Relaxed surfaces of Y6ZrO12 (R-3)

Miller indices refer to the conventional cell with roughly a = 10.0 Å, c = 9.4 Å. A slab's termination, or an adsorbate's site, needn't be the most stable one. Unless it was free, the lattice is the bulk crystal's, which may come from another functional.

A (21-31) slab (48 O, 24 Y and 4 Zr atoms, net moment 2 μB), relaxed in r2SCAN with the first 31 atoms held:
76
Lattice="6.4381 0 0 2.8424 13.2204 0 0 0 27.7156" pbc="T T F"
Y 0.954 1.713 11.579
Zr 7.331 5.723 11.724
Y 3.798 7.604 11.693
Y 4.425 3.842 11.754
Y 7.27 9.732 11.869
Y 3.962 11.402 11.972
O 5.32 6.009 12.271
O 8.047 7.633 12.27
O 5.102 9.334 12.465
O 2.262 0.075 12.614
O 5.346 1.725 12.653
O 8.062 11.687 12.721
O 7.492 5.482 13.804
O 0.929 2.223 13.872
O 4.012 3.873 13.911
O 4.014 7.835 14.06
O 7.508 9.535 14.255
O 3.796 11.16 14.254
Y 5.154 5.767 14.553
Y 1.847 7.436 14.656
Y 1.849 0.107 14.771
Y 5.318 9.564 14.832
Zr 8.224 11.446 14.801
Y 5.32 2.235 14.946
Y 2.013 3.905 15.049
O 6.097 0.136 15.348
O 6.213 11.732 15.348
O 3.153 1.836 15.542
O 3.155 5.798 15.691
O 6.239 7.448 15.73
O 6.113 4.19 15.798
O 1.95 7.62 7.792
O 1.882 3.979 7.898
O 5.177 9.714 7.957
O 8.598 11.362 8.142
O 4.817 13.07 8.09
Y 6.307 7.834 8.5
Y 6.358 11.506 8.595
Y 2.912 2.116 8.73
Y 3.048 9.313 8.651
Zr 2.923 13.138 8.787
Y 2.82 5.729 8.853
O 4.505 0.471 9.047
Y 6.458 3.928 8.977
O 4.332 3.954 9.054
O 0.701 1.895 9.286
O 4.263 7.43 9.458
O 7.048 6.012 9.63
O 7.176 9.373 9.636
O 5.956 11.485 10.744
O 2.967 12.948 10.747
O 3.078 2.147 10.934
O 2.95 9.675 10.857
O 2.848 5.411 11.136
O 6.62 3.809 11.212
Y 4.194 0.111 11.465
O 8.362 11.229 16.918
O 2.064 7.929 16.971
O 4.866 9.656 16.977
O 2.03 0.158 17.332
O 5.572 2.01 17.41
O 1.784 3.59 17.391
Y 9.191 13.132 17.625
Y 6.058 11.313 17.696
Y 3.326 2.085 17.755
Zr 6.187 4.053 17.755
Y 2.742 5.829 17.861
Y 6.101 7.885 17.879
Y 2.845 9.6 18.163
O 4.269 4.211 18.328
O 6.959 5.821 18.388
O 3.926 7.562 18.588
O 7.114 9.613 18.739
O 4.03 11.664 18.812
O 7.213 13.117 18.98
O 3.781 0.803 19.747

A (0001) slab (96 O, 48 Y and 8 Zr atoms, net moment 0.3 μB), relaxed in r2SCAN with the first 64 atoms held:
152
Lattice="9.8589 0 0 -0.4945 17.2094 0 0 0 27.6544" pbc="T T F"
Y 2.566 2.319 11.612
Y 5.479 5.17 11.628
Y 7.249 10.924 11.612
Y 0.302 13.775 11.628
Zr 0 0 11.742
Y 6.446 1.044 11.66
Zr 4.682 8.605 11.742
Y 1.269 9.648 11.66
Y 8.095 7.561 11.824
Y 2.919 16.166 11.824
Y 9.062 3.435 11.855
Y 2.116 6.285 11.871
Y 3.885 12.039 11.855
Y 6.798 14.89 11.871
O 7.703 5.312 12.241
O 2.526 13.917 12.241
O 1.295 4.195 12.364
O 0.461 7.626 12.407
O 5.977 12.8 12.364
O 5.143 16.231 12.407
O 1.819 0.338 12.743
O 8.64 1.385 12.746
O 4.135 6.826 12.741
O 6.501 8.942 12.743
O 3.463 9.989 12.746
O 8.818 15.431 12.741
O 6.114 1.437 13.825
O 3.076 2.484 13.828
O 5.441 4.6 13.83
O 0.937 10.042 13.825
O 7.758 11.089 13.828
O 0.264 13.205 13.83
O 9.116 3.8 14.164
O 8.282 7.231 14.207
O 3.939 12.405 14.164
O 3.105 15.836 14.207
O 1.874 6.115 14.33
O 6.556 14.719 14.33
Y 1.481 3.866 14.747
Y 7.461 5.141 14.7
Y 0.514 7.992 14.716
Y 6.163 12.47 14.747
Y 2.284 13.746 14.7
Y 5.197 16.597 14.716
Zr 4.894 2.822 14.829
Zr -0.282 11.427 14.829
Y 8.307 1.778 14.911
Y 4.098 6.257 14.943
Y 3.131 10.383 14.911
Y 8.78 14.861 14.943
Y 2.328 0.503 14.959
Y 7.01 9.107 14.959
O 2.738 8.134 15.328
O 7.42 16.738 15.328
O 0.673 1.843 15.495
O 6.189 7.017 15.452
O 5.355 10.448 15.495
O 1.012 15.622 15.452
O 4.347 1.044 15.829
O 6.713 3.16 15.831
O 3.675 4.207 15.834
O 9.03 9.648 15.829
O 1.536 11.764 15.831
O 8.357 12.811 15.834
O 5.884 12.929 7.608
O 1.102 4.383 7.669
O 7.711 5.182 7.768
O 1.773 0.406 7.948
O 4.012 6.724 7.984
O 6.572 8.885 8.016
O 8.595 15.435 8.008
O 8.566 1.665 8.111
O 3.428 10.19 8.079
Y 0.875 15.54 8.433
Y 0.738 2.284 8.508
Y 6.204 6.747 8.52
Y 5.484 10.755 8.476
O 3.283 15.605 8.514
O 5.955 1.181 8.618
Zr 9.551 5.498 8.645
Y 2.601 8.243 8.594
O 0.475 13.291 8.602
Zr 4.675 14.112 8.647
Y 7.217 17.001 8.566
Y 3.848 0.765 8.747
Y 7.999 13.378 8.748
Y 7.071 3.23 8.835
Y 3.1 4.837 8.8
O 0.844 9.649 8.774
Y 8.581 9.314 8.93
Y 1.856 11.615 8.882
O 2.864 2.646 9.196
O 7.571 11.23 9.225
O 5.363 4.698 9.321
O 8.527 7.169 9.497
O 1.513 6.264 9.562
O 3.84 12.639 9.591
O 6.169 14.875 9.611
O 9.16 3.939 9.708
O 0.809 15.81 10.627
O 0.602 1.729 10.73
O 5.907 7.215 10.697
O 2.875 8.317 10.735
O 5.255 10.365 10.698
O 7.547 16.94 10.715
O 4.121 0.83 10.94
O 8.224 13.301 10.902
O 6.855 3.043 11.029
O 1.574 11.682 11.01
O 3.403 4.504 11.1
O 8.859 9.561 11.108
O 8.04 5.243 16.932
O 0.512 7.381 16.9
O 5.123 16.061 16.851
O 5.716 12.854 17.038
O 2.886 13.799 16.982
O 1.089 4.309 17.16
O 8.878 15.328 17.243
O 4.073 6.704 17.345
O 2.005 0.205 17.367
O 8.643 1.556 17.403
O 6.669 8.834 17.352
O 3.471 10.205 17.45
Y 2.475 8.249 17.602
Y 5.613 10.709 17.647
Y 0.93 2.078 17.688
Y 6.38 6.645 17.723
Y 7.137 16.735 17.669
Y 1.29 15.197 17.756
Zr 9.657 5.847 17.917
Y 7.026 3.057 17.995
Y 3.47 4.552 18.001
Y 1.838 11.748 17.97
Y 8.051 13.266 18.031
Zr 4.676 14.505 17.951
Y 4.14 0.577 18.054
Y 8.783 9.258 18.068
O 6.192 1.152 18.493
O 3.035 2.481 18.477
O 5.597 4.635 18.456
O 1.002 9.795 18.46
O 7.664 11.139 18.51
O 0.395 13.269 18.522
O 8.368 7.13 18.828
O 6.531 14.819 18.794
O 3.274 15.691 18.867
O 2.056 6.293 19.219
O 8.852 3.958 19.433
O 3.921 12.5 19.496
O 9.625 2.998 19.789
O 1.063 5.646 19.821
O 3.991 12.413 20.734

A (21-31) slab (48 O, 24 Y and 4 Zr atoms, net moment 5.9 μB), relaxed in r2SCAN:
76
Lattice="6.4381 0 0 2.8424 13.2204 0 0 0 26.525" pbc="T T F"
O 1.811 7.404 7.723
O 5.054 5.515 7.789
O 4.994 9.657 7.923
O 1.988 3.87 7.95
O 8.485 11.312 8.175
O 4.724 12.965 8.154
Y 5.98 7.541 8.41
Y 2.738 1.89 8.722
Y 6.27 11.425 8.672
Y 3.016 5.627 8.827
Y 2.771 9.304 8.777
Y 6.449 4.036 8.854
Zr 2.822 13.117 8.874
O 0.496 1.88 9.062
O 4.373 0.328 9.151
O 4.294 3.692 9.212
O 4.061 7.548 9.499
O 6.949 9.213 9.485
O 7.193 6.118 9.584
O 5.924 11.404 10.809
O 2.99 12.962 10.813
O 2.902 2.087 10.881
O 2.894 9.738 10.895
O 6.6 3.844 11.125
O 2.869 5.407 11.109
Y 4.118 0.126 11.505
Y 4.345 3.759 11.642
Y 3.773 7.635 11.687
Y 0.895 1.726 11.806
Zr 7.339 5.749 11.759
Y 7.266 9.742 11.801
Y 3.973 11.343 12.069
O 5.327 6.06 12.196
O 8.028 7.644 12.252
O 5.197 1.744 12.527
O 5.147 9.316 12.514
O 2.214 0.019 12.722
O 8.015 11.712 12.752
O 4.06 3.929 13.803
O 7.54 5.456 13.773
O 1.077 2.204 13.998
O 3.97 7.853 14.011
O 7.527 9.525 14.273
O 3.789 11.109 14.329
Y 5.144 5.825 14.456
Y 5.379 2.222 14.719
Y 1.851 7.427 14.724
Y 5.343 9.533 14.838
Zr 8.216 11.42 14.766
Y 1.93 0.189 14.883
Y 2.156 3.823 15.02
O 6.112 0.104 15.4
O 6.248 11.762 15.416
O 3.373 1.861 15.644
O 6.223 7.43 15.63
O 6.127 4.206 15.712
O 3.193 5.765 15.716
O 8.362 11.051 16.941
O 2.168 7.956 17.04
O 5.055 9.621 17.026
O 1.981 0.256 17.313
O 1.901 3.62 17.374
O 5.778 2.069 17.463
Zr 6.294 4.051 17.651
Y 6.346 7.865 17.748
Y 6.101 11.541 17.698
Y 9.106 13.132 17.671
Y 3.536 2.059 17.803
Y 2.847 5.743 17.853
Y 3.137 9.627 18.115
O 4.392 4.204 18.371
O 7.07 5.857 18.35
O 4.286 0.079 18.575
O 4.123 7.512 18.602
O 4.062 11.654 18.736
O 7.306 9.765 18.802

A (10-10) slab (96 O, 48 Y and 8 Zr atoms), relaxed in r2SCAN:
152
Lattice="13.4435 0 0 0.7539 13.5015 0 0 0 26.7883" pbc="T T F"
O 4.906 4.274 7.582
O 12.005 11.025 7.582
O 10.876 1.365 7.915
O 13.268 1.575 7.876
O 4.532 8.115 7.915
O 6.924 8.326 7.876
Y 5.722 6.356 7.965
Y 12.82 13.106 7.965
O 10 4.882 8.197
O 3.655 11.633 8.197
Y 11.796 3.253 8.629
Y 5.451 10.003 8.629
O 3.049 1.777 8.68
O 10.148 8.527 8.68
O 12.841 5.126 8.757
O 6.496 11.877 8.757
Y 11.262 6.625 8.896
Y 4.917 13.376 8.896
O 3.872 5.702 9.065
O 10.971 12.453 9.065
Zr 3.622 3.646 9.219
Zr 10.721 10.397 9.219
O 7.542 2.179 9.437
O 1.197 8.93 9.437
Y 9.468 0.982 9.631
Y 3.123 7.733 9.631
O 6.897 6.083 9.735
O 13.996 12.834 9.735
Y 8.435 4.337 9.837
Y 2.09 11.088 9.837
Y 1.16 1.358 10.007
Y 8.259 8.109 10.007
O 10.191 3.018 10.247
O 3.846 9.768 10.247
O 9.658 6.127 10.328
O 3.313 12.878 10.328
O 1.999 3.672 10.396
O 9.097 10.423 10.396
O 12.878 2.697 10.501
O 6.533 9.448 10.501
O 5.143 0.224 10.779
O 4.762 3.504 10.789
Y 13.663 5.098 10.833
O 12.242 6.975 10.779
O 11.861 10.255 10.789
Y 7.319 11.848 10.833
O 7.866 0.306 10.952
O 1.521 7.057 10.952
Y 6.307 1.953 11.449
Y 13.405 8.704 11.449
O 10.742 0.624 11.503
O 4.397 7.375 11.503
O 7.371 3.974 11.701
Y 5.641 5.486 11.655
O 1.026 10.724 11.701
Y 12.74 12.237 11.655
Zr 11.386 2.647 11.996
Zr 5.041 9.398 11.996
O 1.809 1.275 12.149
O 8.908 8.025 12.149
O 11.943 4.602 12.285
O 5.598 11.353 12.285
Y 10.781 6.557 12.443
Y 4.436 13.308 12.443
Y 2.81 3.32 12.611
Y 9.909 10.071 12.611
O 1.323 5.081 12.821
O 8.422 11.831 12.821
Y 8.981 0.178 12.995
Y 2.636 6.929 12.995
O 4.504 1.871 13.103
O 11.603 8.622 13.103
O 4.065 5.045 13.18
O 11.164 11.796 13.18
O 9.798 2.559 13.316
O 3.453 9.31 13.316
O 7.23 1.588 13.472
O 0.885 8.339 13.472
O 6.618 5.853 13.608
O 13.716 12.604 13.608
O 12.523 2.276 13.685
O 6.179 9.027 13.685
Y 8.047 3.969 13.794
Y 1.702 10.72 13.794
O 9.359 5.818 13.967
O 3.015 12.568 13.967
Y 0.774 0.828 14.177
Y 7.873 7.578 14.177
Y 13.346 4.341 14.345
Y 7.001 11.092 14.345
O 12.184 6.296 14.503
O 5.839 13.047 14.503
O 1.775 2.873 14.639
O 8.874 9.624 14.639
Zr 5.642 1.5 14.792
Zr 12.741 8.251 14.792
O 9.657 0.174 15.087
Y 5.042 5.412 15.133
O 3.312 6.925 15.087
Y 12.141 12.163 15.133
Y 10.721 2.194 15.34
O 6.286 3.523 15.285
Y 4.376 8.945 15.34
O 13.385 10.274 15.285
O 9.162 3.841 15.836
O 2.817 10.592 15.836
O 12.266 0.643 16
O 11.884 3.923 16.01
Y 10.463 5.801 15.955
O 5.921 7.394 16
O 5.539 10.674 16.01
Y 4.118 12.551 15.955
O 4.15 1.45 16.287
O 11.249 8.201 16.287
O 1.586 0.475 16.392
O 8.684 7.226 16.392
O 6.837 1.13 16.541
O 1.025 4.771 16.46
O 0.492 7.881 16.541
O 8.124 11.522 16.46
Y 2.424 2.79 16.781
Y 9.523 9.54 16.781
Y 2.248 6.561 16.951
Y 9.346 13.312 16.951
O 3.786 4.815 17.053
O 10.885 11.565 17.053
Y 7.56 3.165 17.157
Y 1.215 9.916 17.157
O 9.486 1.968 17.351
O 3.141 8.719 17.351
Zr 13.405 0.501 17.569
Zr 7.06 7.252 17.569
O 6.811 5.196 17.723
O 13.909 11.947 17.723
Y 12.865 4.273 17.893
Y 6.52 11.024 17.893
O 11.285 5.772 18.032
O 4.941 12.523 18.032
O 0.535 2.371 18.109
O 7.634 9.122 18.109
Y 5.232 0.895 18.159
Y 12.33 7.646 18.159
O 0.683 6.016 18.592
O 7.782 12.767 18.592
Y 4.961 4.543 18.824
Y 12.06 11.293 18.824
O 3.759 2.573 18.913
O 6.151 2.783 18.874
O 10.858 9.323 18.913
O 13.25 9.534 18.874
O 5.776 6.624 19.206
O 12.875 13.375 19.206

A (10-10) slab (96 O, 48 Y and 8 Zr atoms, net moment 2 μB), relaxed in r2SCAN:
152
Lattice="13.4435 0 0 0.7539 13.5015 0 0 0 26.8998" pbc="T T F"
O 4.07 12.121 7.593
O 5.565 2.533 7.917
O 12.95 5.744 7.945
O 2.693 5.839 7.941
Y 4.317 0.587 8.016
O 3.117 2.315 7.95
Y 11.563 7.471 8.003
O 10.251 9.202 7.95
O 12.628 9.442 7.979
O 9.341 12.715 8.265
Y 4.08 4.183 8.627
O 8.764 2.898 8.717
O 9.6 6.608 8.724
O 2.338 9.584 8.735
Y 11.141 11.077 8.714
O 5.01 6.139 8.81
O 12.183 12.96 8.833
Y 9.871 0.956 8.958
Y 3.415 7.678 8.966
Zr 2.923 11.432 9.283
O 3.341 13.49 9.31
Zr 9.184 4.749 9.383
O 13.165 3.181 9.459
O 6.926 9.915 9.475
Y 8.845 8.692 9.636
Y 1.686 2.011 9.684
O 5.519 0.351 9.784
Y 0.717 5.443 9.827
O 12.493 7.289 9.919
Y 7.799 12.089 9.908
Y 6.825 2.33 10.072
Y 13.922 9.18 10.123
O 2.428 4.052 10.219
O 9.521 10.759 10.291
O 8.255 0.419 10.36
O 1.846 7.245 10.383
O 7.634 4.756 10.516
O 1.324 11.502 10.48
O 5.122 3.699 10.564
O 12.2 10.541 10.597
O 4.471 8.002 10.834
O 4.11 11.225 10.802
O 10.808 1.297 10.855
O 10.414 4.616 10.87
Y 5.822 6.149 10.932
Y 12.986 12.922 10.929
O 0.094 1.369 11.016
O 7.218 8.053 10.969
Y 11.987 3.027 11.497
O 10.049 8.378 11.537
Y 5.648 9.719 11.487
O 2.961 1.681 11.556
Y 4.921 13.251 11.623
O 13.072 5.042 11.711
O 6.688 11.741 11.735
Y 11.346 6.538 11.788
Zr 3.587 3.682 12.027
Zr 10.699 10.443 12.061
O 7.483 2.324 12.199
O 4.115 5.648 12.328
O 1.083 9.129 12.268
O 11.223 12.397 12.349
Y 2.925 7.631 12.449
Y 9.351 0.86 12.511
Y 8.469 4.367 12.748
Y 2.087 11.115 12.702
O 6.961 6.123 12.891
O 14.054 12.87 12.919
Y 1.173 1.225 13.044
Y 8.299 7.966 13.055
O 10.167 2.924 13.174
O 3.805 9.67 13.163
O 3.353 12.852 13.166
O 9.724 6.094 13.292
O 2.008 3.591 13.354
O 9.096 10.339 13.373
O 12.886 2.654 13.517
O 6.534 9.369 13.524
O 5.158 0.128 13.593
O 4.729 3.32 13.716
O 12.284 6.887 13.729
Y 13.722 5.02 13.85
O 11.817 10.068 13.759
Y 7.339 11.759 13.841
O 7.906 0.103 14.01
O 1.572 6.889 14.007
Y 6.405 1.852 14.169
Y 13.526 8.634 14.254
Y 5.54 5.375 14.411
Y 12.661 12.131 14.443
O 10.745 0.588 14.565
O 4.416 7.33 14.578
O 7.412 3.899 14.713
O 1.067 10.672 14.736
Zr 4.937 9.282 14.846
Zr 11.321 2.546 14.86
Y 4.302 13.187 15.102
O 1.847 1.203 15.167
O 8.95 7.971 15.166
O 11.932 4.554 15.334
Y 10.709 6.462 15.263
Y 2.915 3.213 15.379
Y 9.996 9.996 15.411
O 5.6 11.343 15.361
O 1.358 4.867 15.86
O 8.433 11.654 15.912
Y 9.036 0.079 15.993
O 4.496 1.61 15.992
Y 2.653 6.81 15.986
O 4.083 4.934 16.055
O 11.54 8.478 16.094
O 11.171 11.72 16.079
O 9.801 2.504 16.338
O 3.437 9.208 16.326
O 7.237 1.497 16.401
O 0.876 8.243 16.476
O 12.52 2.177 16.612
O 6.647 5.783 16.554
O 6.129 8.952 16.613
O 13.776 12.551 16.585
Y 8.078 3.842 16.85
Y 1.713 10.54 16.858
Y 7.854 7.613 17.007
O 3.147 12.464 17.004
Y 0.856 0.837 17.13
O 9.385 5.844 17.124
Y 13.218 4.212 17.196
Y 6.823 11.017 17.253
O 1.764 3.075 17.427
O 8.739 9.79 17.429
Zr 5.667 1.47 17.525
O 12.335 6.221 17.641
Zr 12.693 8.288 17.645
Y 5.02 5.262 17.954
Y 12.14 12.06 17.979
O 9.802 0.073 18.079
O 3.466 6.772 18.079
O 6.102 13.074 18.132
Y 10.892 1.929 18.213
O 6.109 3.313 18.202
Y 4.516 8.649 18.195
O 13.246 10.149 18.195
O 6.303 7.005 18.641
O 12.601 0.31 18.651
O 2.498 0.818 18.766
O 11.802 3.83 18.927
Y 10.59 5.564 18.882
O 3.038 10.312 18.947
Y 4.138 12.27 18.887
O 9.383 3.599 18.966
O 5.416 10.523 18.958
O 11.51 7.583 19.309

A (0001) slab (96 O, 48 Y and 8 Zr atoms), relaxed in r2SCAN:
152
Lattice="9.8589 0 0 -0.4945 17.2094 0 0 0 26.571" pbc="T T F"
O 0.541 1.869 7.72
O 6.018 7.185 7.696
O 5.223 10.474 7.72
O 0.841 15.789 7.696
O 2.743 8.155 7.772
O 7.425 16.76 7.772
O 4.187 0.983 8.043
O 8.869 9.588 8.043
O 6.828 3.3 8.134
O 3.391 4.449 8.117
O 1.651 11.905 8.134
O 8.073 13.054 8.117
Zr 9.853 0.005 8.463
Zr 4.676 8.61 8.463
Y 6.381 1.016 8.583
Y 2.553 2.339 8.568
Y 5.522 5.203 8.583
Y 1.204 9.621 8.583
Y 7.235 10.944 8.568
Y 0.345 13.808 8.583
Y 9.044 3.351 8.838
Y 8.003 7.646 8.754
Y 3.867 11.956 8.838
Y 2.826 16.25 8.754
Y 2.221 6.299 8.946
Y 6.903 14.904 8.946
O 7.767 5.304 9.076
O 2.59 13.909 9.076
O 1.277 4.237 9.267
O 0.42 7.569 9.316
O 5.959 12.841 9.267
O 5.102 16.174 9.316
O 1.779 0.359 9.66
O 8.626 1.358 9.654
O 4.215 6.852 9.69
O 6.462 8.963 9.66
O 3.449 9.962 9.654
O 8.897 15.456 9.69
O 6.107 1.415 10.725
O 3.07 2.505 10.744
O 5.487 4.617 10.739
O 0.93 10.019 10.725
O 7.752 11.11 10.744
O 0.311 13.222 10.739
O 8.331 7.257 11.027
O 3.155 15.862 11.027
O 9.105 3.785 11.064
O 3.928 12.39 11.064
O 1.916 6.137 11.249
O 6.599 14.742 11.249
Y 7.484 5.174 11.617
Y 0.523 7.996 11.646
Y 2.307 13.779 11.617
Y 5.205 16.601 11.646
Zr 4.901 2.828 11.734
Y 1.486 3.88 11.658
Zr -0.276 11.433 11.734
Y 6.169 12.485 11.658
Y 2.307 0.495 11.848
Y 8.325 1.767 11.818
Y 6.989 9.1 11.848
Y 3.148 10.372 11.818
Y 4.149 6.285 11.887
Y 8.831 14.89 11.887
O 2.753 8.141 12.267
O 7.435 16.745 12.267
O 0.689 1.858 12.382
O 6.216 7.016 12.383
O 5.371 10.463 12.382
O 1.04 15.621 12.383
O 4.351 1.047 12.734
O 6.705 3.159 12.741
O 3.695 4.206 12.747
O 9.033 9.652 12.734
O 1.528 11.763 12.741
O 8.377 12.81 12.747
O 1.129 4.26 13.824
O 7.978 5.307 13.83
O 0.473 7.419 13.837
O 5.811 12.864 13.824
O 2.801 13.912 13.83
O 5.155 16.023 13.837
O 8.466 1.45 14.188
O 4.135 6.607 14.189
O 3.29 10.054 14.188
O 8.817 15.212 14.189
O 2.071 0.325 14.304
O 6.753 8.93 14.304
Y 0.675 2.18 14.684
Y 2.517 7.97 14.723
Y 5.358 10.785 14.684
Y 7.199 16.575 14.723
Zr -0.077 5.638 14.837
Y 6.358 6.698 14.753
Zr 4.606 14.242 14.837
Y 1.181 15.303 14.753
Y 4.301 0.47 14.925
Y 3.338 4.586 14.913
Y 8.983 9.074 14.925
Y 8.02 13.19 14.913
Y 7.199 3.291 14.954
Y 2.022 11.896 14.954
O 2.908 2.328 15.322
O 7.59 10.933 15.322
O 6.351 1.208 15.544
O 5.578 4.68 15.507
O 1.175 9.813 15.544
O 0.401 13.285 15.507
O 9.196 3.849 15.832
O 1.754 5.96 15.827
O 8.576 7.051 15.846
O 4.019 12.453 15.832
O 6.436 14.565 15.827
O 3.399 15.656 15.846
O 0.609 1.614 16.88
O 6.057 7.108 16.917
O 3.045 8.107 16.911
O 5.291 10.219 16.88
O 0.88 15.712 16.917
O 7.727 16.712 16.911
O 4.404 0.896 17.255
O 3.547 4.229 17.304
O 9.086 9.501 17.255
O 8.23 12.833 17.304
O 6.916 3.161 17.495
O 1.739 11.766 17.495
Y 2.603 2.167 17.625
Y 7.285 10.771 17.625
Y 5.639 5.114 17.733
Y 0.462 13.719 17.733
Y 6.68 0.82 17.817
Y 1.503 9.425 17.817
Y 9.161 3.263 17.988
Y 2.271 6.126 18.003
Y 8.302 7.45 17.988
Y 3.984 11.867 17.988
Y 6.953 14.731 18.003
Y 3.125 16.054 17.988
Zr 4.83 8.461 18.108
Zr -0.347 17.065 18.108
O 7.855 5.166 18.437
O 2.678 13.77 18.437
O 1.433 4.016 18.454
O 0.637 7.483 18.528
O 6.116 12.621 18.454
O 5.319 16.087 18.528
O 2.081 0.311 18.799
O 6.764 8.915 18.799
O 8.665 1.281 18.875
O 4.283 6.596 18.851
O 3.488 9.885 18.875
O 8.965 15.201 18.851

A (0001) slab with O added as an adsorbate (73 O, 36 Y and 6 Zr atoms, net moment 4 μB), relaxed in RPBE with the first 70 atoms held:
115
Lattice="10.0325 0 0 -0.3689 17.3145 0 0 0 23.6498" pbc="T T F"
O 8.015 5.432 6.457
O 0.439 7.759 6.533
O 2.814 14.089 6.457
O 5.271 16.416 6.533
O 1.304 4.516 6.584
O 6.135 13.174 6.584
O 8.765 1.69 6.789
O 4.164 6.884 6.835
O 3.564 10.347 6.789
O 8.996 15.541 6.835
O 2.027 0.48 6.889
O 6.859 9.137 6.889
Zr 9.806 5.932 7.28
Y 2.558 8.391 7.27
Zr 4.606 14.589 7.28
Y 7.39 17.048 7.27
Y 0.729 2.367 7.393
Y 6.374 6.869 7.36
Y 5.56 11.024 7.393
Y 1.173 15.526 7.36
Y 3.418 4.894 7.622
Y 8.25 13.551 7.622
Y 4.228 0.612 7.705
Y 7.431 3.404 7.653
Y 9.06 9.269 7.705
Y 2.23 12.061 7.653
O 3.031 2.587 7.9
O 7.862 11.245 7.9
O 6.287 1.419 8.024
O 5.682 4.808 7.967
O 1.086 10.076 8.024
O 0.481 13.466 7.967
O 9.383 4.104 8.503
O 1.681 6.127 8.468
O 8.657 7.189 8.51
O 4.182 12.761 8.503
O 6.513 14.784 8.468
O 3.456 15.846 8.51
O 0.663 1.759 9.544
O 2.999 8.358 9.486
O 5.495 10.416 9.544
O 7.83 17.015 9.486
O 6.038 7.23 9.553
O 0.837 15.888 9.553
O 4.238 0.982 9.949
O 7.017 3.229 9.927
O 3.595 4.519 9.858
O 9.07 9.639 9.949
O 1.816 11.887 9.927
O 8.427 13.176 9.858
Y 6.542 1.058 10.415
Y 2.654 2.495 10.402
Y 5.686 5.103 10.405
Y 1.342 9.716 10.415
Y 7.486 11.153 10.402
Y 0.485 13.76 10.405
Zr 0 0 10.575
Zr 4.832 8.657 10.575
Y 9.179 3.554 10.745
Y 2.178 6.162 10.747
Y 8.322 7.599 10.734
Y 3.978 12.212 10.745
Y 7.01 14.819 10.747
Y 3.121 16.256 10.734
O 7.848 5.428 11.223
O 0.594 7.675 11.201
O 2.647 14.085 11.223
O 5.426 16.333 11.201
O 1.236 4.138 11.292
O 6.068 12.795 11.292
O 8.852 1.436 11.611
O 3.636 10.101 11.601
O 8.976 15.593 11.623
O 1.826 0.294 11.653
O 4.128 6.914 11.651
O 6.639 8.935 11.661
O 0.971 10.206 12.612
O 0.252 13.257 12.631
O 6.271 1.499 12.685
O 3.16 2.653 12.747
O 7.972 11.157 12.669
O 5.509 4.536 12.863
O 8.615 7.36 13.118
O 3.382 15.894 13.112
O 4.025 12.599 13.184
O 6.625 14.704 13.216
O 9.026 3.819 13.335
Y 7.498 5.477 13.425
Y 5.443 16.647 13.446
Y 1.255 3.705 13.499
O 1.718 5.971 13.479
Y 0.618 8.219 13.53
Y 6.297 12.448 13.533
Y 2.216 13.946 13.498
Zr 4.935 2.634 13.66
Y 8.58 1.627 13.761
Y 3.288 10.53 13.812
Y 8.911 14.981 13.79
Y 2.279 0.213 13.854
Y 4.083 6.727 13.853
Y 7.18 9.038 13.867
Zr -0.177 11.485 13.87
O 0.662 1.706 14.289
O 2.795 8.44 14.265
O 5.514 10.5 14.331
O 7.617 16.852 14.289
O 6.136 7.109 14.375
O 0.886 15.626 14.372
O 4.372 0.871 14.573
O 2.438 5.301 14.635
O 8.378 12.876 14.609
O 9.278 9.648 14.664
O 1.648 11.975 14.669
O 6.787 3.185 15.244
O 5.541 3.409 15.695
